Relaxed surfaces of CsPtIr2Te6 (P-31m)

Miller indices refer to the conventional cell with roughly a = 6.8 Å, c = 9.1 Å. A slab's termination, or an adsorbate's site, needn't be the most stable one. Unless it was free, the lattice is the bulk crystal's, which may come from another functional.

A (0001) slab with OH added as an adsorbate (CsHIr2OPtTe6), relaxed in RPBE with the first 9 atoms held:
12
Lattice="6.9746 0 0 -3.4873 6.0401 0 0 0 22.4946" pbc="T T F"
Te 2.351 0 6.946
Te -1.176 2.036 6.946
Te 2.312 4.004 6.946
Pt 0 0 8.349
Ir 3.487 2.013 8.33
Ir 0 4.027 8.33
Te 4.614 0 9.718
Te 1.18 2.044 9.718
Te -2.307 3.996 9.718
H -0.789 3.944 11.947
O -1.753 3.826 12.041
Cs -0.043 0.083 12.686
